Relaxed surfaces of GaGeRb (P4/nmm)

Miller indices refer to the conventional cell with roughly a = 4.4 Å, c = 8.8 Å. A slab's termination, or an adsorbate's site, needn't be the most stable one. Unless it was free, the lattice is the bulk crystal's, which may come from another functional.

A (001) slab (4 Ga, 4 Ge and 4 Rb atoms), relaxed in r2SCAN+rVV10:
12
Lattice="4.3699 0 0 0 4.3699 0 0 0 30.2112" pbc="T T F"
Rb 3.277 3.277 7.876
Ge 1.092 1.092 9.367
Ga 3.277 1.092 10.868
Ga 1.092 3.277 10.868
Ge 3.277 3.277 12.381
Rb 1.092 1.092 13.794
Rb 3.277 3.277 16.417
Ge 1.092 1.092 17.831
Ga 3.277 1.092 19.343
Ga 1.092 3.277 19.343
Ge 3.277 3.277 20.844
Rb 1.092 1.092 22.335

A (111) slab (10 Ga, 10 Ge and 10 Rb atoms), relaxed in r2SCAN+rVV10:
30
Lattice="6.18 0 0 3.09 9.0149 0 0 0 29.3799" pbc="T T F"
Rb 3.09 1.906 7.711
Ge 6.18 0.699 8.002
Rb 6.18 4.845 8.943
Ga 4.475 8.096 9.194
Ga 7.885 8.096 9.194
Ge 3.09 6.032 9.765
Ge 6.18 8.947 10.923
Rb 6.18 1.368 11.538
Ga 4.616 6.938 11.843
Ga 7.744 6.938 11.843
Rb 3.09 3.627 12.118
Ge 6.18 5.007 12.634
Ge 3.09 7.821 13.83
Rb 3.09 0.074 14.312
Ga 4.623 5.837 14.69
Ga 7.737 5.837 14.69
Rb 6.18 2.586 15.068
Ge 3.09 3.854 15.55
Ge 6.18 6.667 16.746
Rb 3.09 8.048 17.262
Ga 4.616 4.737 17.536
Ga 7.744 4.737 17.536
Rb 3.09 1.292 17.842
Ge 6.18 2.728 18.457
Ge 3.09 5.643 19.615
Ga 1.705 3.579 20.186
Ga 4.475 3.579 20.186
Rb 6.18 6.829 20.437
Ge 3.09 1.961 21.378
Rb 6.18 0.754 21.669

A (100) slab (8 Ga, 8 Ge and 8 Rb atoms), relaxed in r2SCAN+rVV10:
24
Lattice="4.3699 0 0 0 8.4688 0 0 0 31.1948" pbc="T T F"
Rb 1.092 2.664 7.509
Ge 1.092 6.987 7.96
Ga 3.277 8.284 8.19
Ge 3.277 1.57 10.062
Rb 3.277 5.388 10.142
Ga 1.092 8.442 10.19
Rb 1.092 2.926 12.303
Ge 1.092 6.956 12.342
Ga 3.277 8.467 12.326
Ga 1.092 0.001 14.528
Ge 3.277 1.521 14.485
Rb 3.277 5.536 14.519
Rb 1.092 2.933 16.676
Ge 1.092 6.948 16.71
Ga 3.277 8.468 16.666
Ga 1.092 0.002 18.869
Ge 3.277 1.513 18.852
Rb 3.277 5.542 18.892
Ga 3.277 0.027 21.005
Rb 1.092 3.081 21.052
Ge 1.092 6.898 21.133
Ga 1.092 0.185 23.005
Ge 3.277 1.482 23.235
Rb 3.277 5.805 23.685

A (102) slab (10 Ga, 10 Ge and 10 Rb atoms), relaxed in r2SCAN+rVV10:
30
Lattice="4.3699 0 0 0 12.1699 0 0 0 31.7511" pbc="T T F"
Ge 3.277 2.465 8.149
Rb 1.092 11.926 8.261
Ga 1.092 3.197 9.206
Rb 3.277 5.511 10.621
Ga 3.277 1.941 10.722
Ge 3.277 11.549 11.052
Rb 1.092 9.057 11.514
Ge 1.092 3.124 11.798
Ga 1.092 0.45 12.133
Ga 3.277 10.993 13.65
Ge 3.277 8.376 14.034
Rb 3.277 2.455 14.286
Rb 1.092 5.82 14.464
Ge 1.092 12.06 14.71
Ga 1.092 9.435 15.118
Ga 3.277 7.862 16.633
Ge 3.277 5.237 17.041
Rb 3.277 11.476 17.287
Rb 1.092 2.672 17.466
Ge 1.092 8.92 17.717
Ga 1.092 6.303 18.101
Ga 3.277 4.677 19.618
Ge 3.277 2.003 19.953
Rb 3.277 8.24 20.237
Ge 1.092 5.747 20.699
Ga 1.092 3.186 21.03
Rb 1.092 11.785 21.13
Ga 3.277 1.93 22.545
Rb 3.277 5.371 23.49
Ge 1.092 2.661 23.602

A (112) slab (10 Ga, 10 Ge and 10 Rb atoms), relaxed in r2SCAN+rVV10:
30
Lattice="6.18 0 0 0 10.4839 0 0 0 26.8322" pbc="T T F"
Rb 3.09 5.804 7.69
Ge 0 0.083 7.998
Rb 3.09 1.252 8.082
Ge 0 6.594 8.83
Ga 1.383 8.729 8.815
Ga 4.797 8.729 8.815
Rb 0 3.517 10.237
Ge 3.09 9.063 10.704
Ga 1.526 6.869 11.046
Ga 4.654 6.869 11.046
Ge 3.09 4.795 11.199
Rb 0 10.214 11.645
Rb 3.09 1.801 12.741
Ge 0 7.164 13.176
Ga 1.528 5.019 13.416
Ga 4.652 5.019 13.416
Ge 0 2.875 13.656
Rb 3.09 8.238 14.091
Rb 0 10.309 15.187
Ge 3.09 5.244 15.633
Ga 1.526 3.17 15.786
Ga 4.654 3.17 15.786
Ge 3.09 0.976 16.128
Rb 0 6.522 16.596
Ga 1.383 1.31 18.017
Ga 4.797 1.31 18.017
Ge 0 3.445 18.002
Rb 3.09 8.787 18.75
Ge 0 9.956 18.834
Rb 3.09 4.235 19.142

A (110) slab (10 Ga, 10 Ge and 10 Rb atoms), relaxed in r2SCAN+rVV10:
30
Lattice="6.18 0 0 0 8.4688 0 0 0 31.3501" pbc="T T F"
Rb 3.09 6.692 7.204
Ge 0 7.798 7.883
Ga 1.377 0.018 9.763
Ga 4.803 0.018 9.763
Rb 3.09 2.963 10.746
Rb 0 5.402 10.869
Ge 3.09 7.01 10.953
Ge 0 1.652 11.159
Ga 1.552 0.024 12.648
Ga 4.628 0.024 12.648
Ge 3.09 1.543 14.131
Rb 3.09 5.543 14.081
Ge 0 6.937 14.059
Rb 0 2.983 14.222
Ga 1.506 0 15.675
Ga 4.674 0 15.675
Rb 0 5.485 17.128
Ge 3.09 6.926 17.219
Ge 0 1.532 17.291
Rb 3.09 2.926 17.269
Ga 1.552 8.445 18.702
Ga 4.628 8.445 18.702
Ge 0 6.816 20.191
Ge 3.09 1.459 20.397
Rb 0 3.066 20.481
Rb 3.09 5.506 20.604
Ga 1.377 8.451 21.587
Ga 4.803 8.451 21.587
Ge 0 0.671 23.467
Rb 3.09 1.777 24.146

A (301) slab (16 Ga, 16 Ge and 16 Rb atoms), relaxed in r2SCAN+rVV10 with the first 18 atoms held:
48
Lattice="4.3699 0 0 0 25.7794 0 0 0 27.1782" pbc="T T F"
Rb 3.277 1.583 11.572
Ga 3.277 15.766 11.795
Ge 1.092 17.253 12.05
Ge 3.277 5.563 12.257
Ga 1.092 7.05 12.512
Rb 1.092 21.234 12.735
Rb 3.277 9.929 13.008
Ga 3.277 24.113 13.23
Ge 1.092 25.599 13.486
Ge 3.277 13.909 13.692
Ga 1.092 15.396 13.948
Rb 1.092 3.801 14.171
Rb 3.277 18.275 14.443
Ga 3.277 6.68 14.666
Ge 1.092 8.166 14.922
Ge 3.277 22.256 15.128
Ga 1.092 23.742 15.384
Rb 1.092 12.147 15.606
Ge 3.277 6.6 7.984
Rb 1.092 22.664 8.003
Rb 3.277 10.629 8.271
Ga 1.092 7.766 8.478
Ge 1.092 0.498 9.136
Ga 3.277 25.01 9.095
Rb 1.092 4.234 9.256
Ge 3.277 14.727 9.346
Ga 1.092 15.939 9.773
Rb 3.277 18.762 9.844
Ga 3.277 7.472 10.459
Ge 1.092 9.082 10.649
Ge 3.277 22.958 10.702
Ga 1.092 24.497 11.093
Rb 1.092 12.799 11.268
Rb 3.277 0.93 15.91
Ga 3.277 15.012 16.086
Ge 3.277 4.647 16.529
Ge 1.092 16.551 16.477
Ga 1.092 6.257 16.719
Rb 1.092 20.747 17.334
Ga 3.277 23.57 17.405
Ge 1.092 24.782 17.832
Rb 3.277 9.496 17.922
Ge 3.277 13.232 18.043
Ga 1.092 14.499 18.083
Ga 3.277 5.964 18.7
Rb 1.092 3.101 18.907
Ge 1.092 7.129 19.194
Rb 3.277 16.845 19.175

A (113) slab (10 Ga, 10 Ge and 10 Rb atoms), relaxed in r2SCAN+rVV10 with the first 8 atoms held:
30
Lattice="6.18 0 0 3.09 12.556 0 0 0 26.4659" pbc="T T F"
Rb 3.09 10.594 12.118
Rb 3.09 6.542 12.263
Ga 1.545 1.149 13.233
Ga 4.635 1.149 13.233
Ge 6.18 11.547 13.161
Ge 3.09 3.308 13.305
Rb 6.18 8.313 14.202
Rb 6.18 4.26 14.348
Rb 6.18 2.664 7.719
Ge 3.09 7.443 8.699
Ge 3.09 3.386 8.925
Ga 1.705 5.498 9.224
Ga 4.475 5.498 9.224
Rb 6.18 8.578 9.2
Rb 3.09 0.19 9.967
Ge 6.18 1.261 11.028
Ga 1.558 3.347 11.163
Ga 4.622 3.347 11.163
Ge 6.18 5.558 11.154
Ge 3.09 9.297 15.312
Ga 4.648 11.508 15.302
Ga 7.712 11.508 15.302
Ge 6.18 1.038 15.438
Rb 3.09 2.108 16.499
Ga 4.795 9.356 17.242
Ga 7.565 9.356 17.242
Rb 3.09 6.277 17.266
Ge 6.18 11.469 17.541
Ge 6.18 7.411 17.767
Rb 3.09 12.19 18.747

A (103) slab (10 Ga, 10 Ge and 10 Rb atoms), relaxed in r2SCAN+rVV10 with the first 12 atoms held:
30
Lattice="4.3699 0 0 0 15.6073 0 0 0 29.1068" pbc="T T F"
Rb 1.092 6.688 12.692
Ge 3.277 9.29 12.693
Ga 3.277 11.944 12.775
Ga 1.092 10.108 13.961
Ge 1.092 12.762 14.042
Rb 3.277 15.364 14.043
Rb 1.092 3.017 15.064
Ge 3.277 5.619 15.065
Ga 3.277 8.273 15.146
Ga 1.092 6.438 16.332
Ge 1.092 9.092 16.413
Rb 3.277 11.693 16.414
Rb 1.092 13.817 7.691
Ge 3.277 0.9 8.019
Ga 1.092 1.416 9.195
Rb 1.092 10.244 10.241
Ge 3.277 12.886 10.317
Ga 3.277 15.48 10.441
Rb 3.277 3.391 11.085
Ga 1.092 13.746 11.573
Ge 1.092 0.835 11.719
Ge 3.277 1.939 17.388
Ga 3.277 4.635 17.533
Rb 1.092 14.991 18.022
Ga 1.092 2.901 18.666
Ge 1.092 5.495 18.79
Rb 3.277 8.137 18.865
Ga 3.277 1.358 19.912
Ge 1.092 1.874 21.088
Rb 3.277 4.564 21.416

A (103) slab (16 Ga, 16 Ge and 16 Rb atoms), relaxed in r2SCAN+rVV10 with the first 12 atoms held:
48
Lattice="4.3699 0 0 0 15.6073 0 0 0 36.2204" pbc="T T F"
Ga 1.092 6.438 16.332
Ge 1.092 9.092 16.413
Rb 3.277 11.693 16.414
Ge 3.277 1.948 17.436
Rb 1.092 14.954 17.435
Ga 3.277 4.602 17.517
Ga 1.092 2.767 18.703
Ge 1.092 5.421 18.785
Rb 3.277 8.023 18.786
Rb 1.092 11.283 19.806
Ge 3.277 13.885 19.807
Ga 3.277 0.932 19.889
Rb 1.092 13.865 7.739
Ge 3.277 0.948 8.113
Ga 1.092 1.429 9.301
Rb 1.092 10.27 10.264
Ge 3.277 12.907 10.35
Ga 3.277 15.498 10.533
Rb 3.277 3.408 11.16
Ga 1.092 13.751 11.618
Ge 1.092 0.832 11.826
Rb 1.092 6.758 12.714
Ge 3.277 9.303 12.726
Ga 3.277 11.941 12.8
Ga 1.092 10.128 13.962
Ge 1.092 12.769 14.068
Rb 3.277 15.365 14.159
Rb 1.092 3.018 15.016
Ge 3.277 5.622 15.063
Ga 3.277 8.287 15.161
Ga 1.092 14.689 21.059
Ge 1.092 1.748 21.157
Rb 3.277 4.352 21.205
Rb 1.092 7.611 22.061
Ge 3.277 10.207 22.153
Ga 3.277 12.849 22.259
Ga 1.092 11.036 23.421
Rb 3.277 0.611 23.506
Ge 1.092 13.673 23.494
Ge 3.277 6.537 24.394
Ga 3.277 9.225 24.603
Rb 1.092 3.961 25.061
Ga 1.092 7.478 25.687
Ge 1.092 10.069 25.87
Rb 3.277 12.707 25.956
Ga 3.277 5.94 26.919
Ge 1.092 6.421 28.107
Rb 3.277 9.111 28.481

A (210) slab (12 Ga, 12 Ge and 12 Rb atoms), relaxed in r2SCAN+rVV10:
36
Lattice="8.4688 0 0 0 9.7715 0 0 0 28.6029" pbc="T T F"
Ge 0.364 9.244 7.805
Rb 1.594 2.559 8.058
Ga 0.003 7.35 9.246
Rb 5.737 5.256 9.452
Ge 1.38 5.4 9.909
Ga 8.399 0.178 10.099
Rb 3.108 8.367 10.557
Ga 0.06 3.65 11.097
Ge 6.813 8.092 11.061
Rb 5.573 1.472 11.631
Ge 1.409 1.553 11.689
Ga 0.015 6.356 12.038
Rb 3.035 4.461 12.774
Ge 6.894 4.356 12.914
Ga 8.446 9.277 12.867
Ga 8.407 2.387 13.801
Ge 1.59 7.422 13.819
Rb 5.449 7.247 14.008
Rb 3.02 0.57 14.595
Ge 6.879 0.395 14.784
Ga 0.062 5.43 14.802
Ge 1.574 3.461 15.689
Ga 0.022 8.312 15.736
Rb 5.434 3.356 15.829
Ga 8.453 1.461 16.565
Ge 7.06 6.265 16.914
Rb 2.896 6.345 16.972
Ga 8.408 4.168 17.506
Ge 1.656 9.496 17.542
Rb 5.361 9.222 18.046
Ga 0.069 7.64 18.504
Ge 7.088 2.417 18.694
Rb 2.731 2.561 19.151
Ga 8.466 0.467 19.357
Rb 6.875 5.258 20.545
Ge 8.105 8.345 20.798
